Relaxed surfaces of NiWO4 (P2/c)

Miller indices refer to the conventional cell with roughly a = 4.6 Å, b = 5.6 Å, c = 4.9 Å, beta = 90.1°. A slab's termination, or an adsorbate's site, needn't be the most stable one. Unless it was free, the lattice is the bulk crystal's, which may come from another functional.

A (010) slab (8 Ni, 32 O and 8 W atoms), relaxed in r2SCAN+rVV10:
48
Lattice="4.8896 0 0 -0.0409 9.1235 0 0 0 24.6612" pbc="T T F"
O 2.776 1.123 7.37
O 4.538 3.438 7.37
O 2.756 5.685 7.37
O 4.517 8 7.37
Ni 1.212 2.281 7.75
Ni 1.192 6.843 7.75
W 3.667 0 8.432
W 3.647 4.562 8.432
O 0.311 1.039 8.911
O 2.113 3.523 8.911
O 0.291 5.601 8.91
O 2.093 8.085 8.91
O 2.771 1.004 10.113
O 4.542 3.558 10.113
O 2.751 5.565 10.113
O 4.522 8.12 10.113
W 1.222 0 10.543
W 1.202 4.562 10.543
Ni 3.657 2.281 11.433
Ni 3.637 6.843 11.433
O 0.458 1.184 11.66
O 1.967 3.378 11.66
O 0.437 5.746 11.66
O 1.947 7.939 11.66
O 2.902 1.184 13.001
O 4.412 3.378 13.001
O 2.882 5.746 13.001
O 4.391 7.939 13.001
Ni 1.212 2.281 13.228
Ni 1.192 6.843 13.228
W 3.667 0 14.118
W 3.647 4.562 14.118
O 0.327 1.004 14.548
O 2.098 3.558 14.548
O 0.306 5.565 14.548
O 2.077 8.12 14.548
O 2.756 1.039 15.751
O 4.558 3.523 15.751
O 2.735 5.601 15.751
O 4.538 8.085 15.751
W 1.222 0 16.229
W 1.202 4.562 16.229
Ni 3.657 2.281 16.911
Ni 3.637 6.843 16.912
O 0.331 1.123 17.291
O 2.093 3.438 17.291
O 0.311 5.685 17.291
O 2.073 8 17.291

A (010) slab with CO added as an adsorbate (1 C, 8 Ni, 33 O and 8 W atoms), relaxed in r2SCAN+rVV10 with the first 30 atoms held:
50
Lattice="4.8896 0 0 -0.0409 9.1235 0 0 0 24.6612" pbc="T T F"
O 2.776 1.123 6.12
O 4.538 3.438 6.12
O 2.756 5.685 6.12
O 4.517 8 6.12
Ni 1.212 2.281 6.5
Ni 1.192 6.843 6.5
W 3.667 0 7.182
W 3.647 4.562 7.182
O 0.311 1.039 7.661
O 2.113 3.523 7.661
O 0.291 5.601 7.66
O 2.093 8.085 7.66
O 2.771 1.004 8.863
O 4.542 3.558 8.863
O 2.751 5.565 8.863
O 4.522 8.12 8.863
W 1.222 0 9.293
W 1.202 4.562 9.293
Ni 3.657 2.281 10.183
Ni 3.637 6.843 10.183
O 0.458 1.184 10.41
O 1.967 3.378 10.41
O 0.437 5.746 10.41
O 1.947 7.939 10.41
O 2.902 1.184 11.751
O 4.412 3.378 11.751
O 2.882 5.746 11.751
O 4.391 7.939 11.751
Ni 1.212 2.281 11.978
Ni 1.192 6.843 11.978
W 3.689 0.016 12.867
W 3.624 4.551 12.871
O 0.353 1.003 13.29
O 2.074 3.554 13.298
O 0.283 5.565 13.294
O 2.099 8.118 13.293
O 2.801 1.037 14.494
O 4.521 3.51 14.535
O 2.711 5.607 14.482
O 4.561 8.094 14.51
W 1.162 4.577 14.969
W 1.226 9.105 14.959
Ni 3.637 6.835 15.637
Ni 3.648 2.253 15.78
O 0.462 1.144 16.034
O 0.293 5.709 16.041
O 2.108 7.997 16.048
O 2.057 3.504 16.057
C 3.072 1.434 17.463
O 2.799 1.043 18.483

A (010) slab with CO added as an adsorbate (1 C, 8 Ni, 33 O and 8 W atoms), relaxed in r2SCAN+rVV10 with the first 30 atoms held:
50
Lattice="4.8896 0 0 -0.0409 9.1235 0 0 0 24.6612" pbc="T T F"
O 2.776 1.123 6.12
O 4.538 3.438 6.12
O 2.756 5.685 6.12
O 4.517 8 6.12
Ni 1.212 2.281 6.5
Ni 1.192 6.843 6.5
W 3.667 0 7.182
W 3.647 4.562 7.182
O 0.311 1.039 7.661
O 2.113 3.523 7.661
O 0.291 5.601 7.66
O 2.093 8.085 7.66
O 2.771 1.004 8.863
O 4.542 3.558 8.863
O 2.751 5.565 8.863
O 4.522 8.12 8.863
W 1.222 0 9.293
W 1.202 4.562 9.293
Ni 3.657 2.281 10.183
Ni 3.637 6.843 10.183
O 0.458 1.184 10.41
O 1.967 3.378 10.41
O 0.437 5.746 10.41
O 1.947 7.939 10.41
O 2.902 1.184 11.751
O 4.412 3.378 11.751
O 2.882 5.746 11.751
O 4.391 7.939 11.751
Ni 1.212 2.281 11.978
Ni 1.192 6.843 11.978
W 3.674 0.005 12.868
W 3.642 4.559 12.869
O 0.335 1.002 13.295
O 2.092 3.556 13.298
O 0.301 5.564 13.298
O 2.083 8.119 13.296
O 2.772 1.035 14.506
O 4.55 3.516 14.507
O 2.729 5.6 14.495
O 4.544 8.084 14.5
W 1.192 4.561 14.976
W 1.196 9.114 14.97
Ni 3.662 2.275 15.701
Ni 3.638 6.838 15.652
O 0.368 1.125 16.035
O 2.088 3.453 16.044
O 0.306 5.686 16.042
O 2.079 7.995 16.046
O 2.949 1.355 17.856
C 2.138 0.97 18.542

A (010) slab (8 Ni, 32 O and 8 W atoms), relaxed in HSE06+D4 with the first 30 atoms held:
48
Lattice="4.8896 0 0 -0.0409 9.1235 0 0 0 24.6612" pbc="T T F"
O 2.776 1.123 6.12
O 4.538 3.438 6.12
O 2.756 5.685 6.12
O 4.517 8 6.12
Ni 1.212 2.281 6.5
Ni 1.192 6.843 6.5
W 3.667 0 7.182
W 3.647 4.562 7.182
O 0.311 1.039 7.661
O 2.113 3.523 7.661
O 0.291 5.601 7.66
O 2.093 8.085 7.66
O 2.771 1.004 8.863
O 4.542 3.558 8.863
O 2.751 5.565 8.863
O 4.522 8.12 8.863
W 1.222 0 9.293
W 1.202 4.562 9.293
Ni 3.657 2.281 10.183
Ni 3.637 6.843 10.183
O 0.458 1.184 10.41
O 1.967 3.378 10.41
O 0.437 5.746 10.41
O 1.947 7.939 10.41
O 2.902 1.184 11.751
O 4.412 3.378 11.751
O 2.882 5.746 11.751
O 4.391 7.939 11.751
Ni 1.212 2.281 11.978
Ni 1.192 6.843 11.978
W 3.667 0 12.849
W 3.647 4.562 12.849
O 0.31 0.992 13.299
O 2.115 3.57 13.299
O 0.289 5.554 13.298
O 2.095 8.131 13.298
O 2.743 1.031 14.497
O 4.571 3.531 14.497
O 2.722 5.593 14.497
O 4.551 8.092 14.497
W 1.222 0 14.986
W 1.202 4.562 14.986
Ni 3.657 2.281 15.642
Ni 3.637 6.843 15.642
O 0.345 1.112 16.047
O 2.079 3.45 16.047
O 0.325 5.673 16.046
O 2.059 8.012 16.046

A (010) slab with CO added as an adsorbate (1 C, 8 Ni, 33 O and 8 W atoms), relaxed in HSE06+D4 with the first 30 atoms held:
50
Lattice="4.8896 0 0 -0.0409 9.1235 0 0 0 24.6612" pbc="T T F"
O 2.776 1.123 6.12
O 4.538 3.438 6.12
O 2.756 5.685 6.12
O 4.517 8 6.12
Ni 1.212 2.281 6.5
Ni 1.192 6.843 6.5
W 3.667 0 7.182
W 3.647 4.562 7.182
O 0.311 1.039 7.661
O 2.113 3.523 7.661
O 0.291 5.601 7.66
O 2.093 8.085 7.66
O 2.771 1.004 8.863
O 4.542 3.558 8.863
O 2.751 5.565 8.863
O 4.522 8.12 8.863
W 1.222 0 9.293
W 1.202 4.562 9.293
Ni 3.657 2.281 10.183
Ni 3.637 6.843 10.183
O 0.458 1.184 10.41
O 1.967 3.378 10.41
O 0.437 5.746 10.41
O 1.947 7.939 10.41
O 2.902 1.184 11.751
O 4.412 3.378 11.751
O 2.882 5.746 11.751
O 4.391 7.939 11.751
Ni 1.212 2.281 11.978
Ni 1.192 6.843 11.978
W 3.686 0.016 12.847
W 3.631 4.554 12.852
O 0.332 0.988 13.294
O 2.098 3.564 13.3
O 0.27 5.551 13.298
O 2.116 8.126 13.298
O 2.787 1.02 14.497
O 4.547 3.515 14.526
O 2.706 5.591 14.485
O 4.581 8.093 14.512
W 1.173 4.566 14.981
W 1.228 9.099 14.978
Ni 3.645 6.827 15.621
Ni 3.66 2.255 15.751
O 0.464 1.12 16.052
O 2.053 3.5 16.068
O 0.314 5.687 16.051
O 2.1 8.004 16.066
C 3.043 1.409 17.532
O 2.764 1.032 18.546
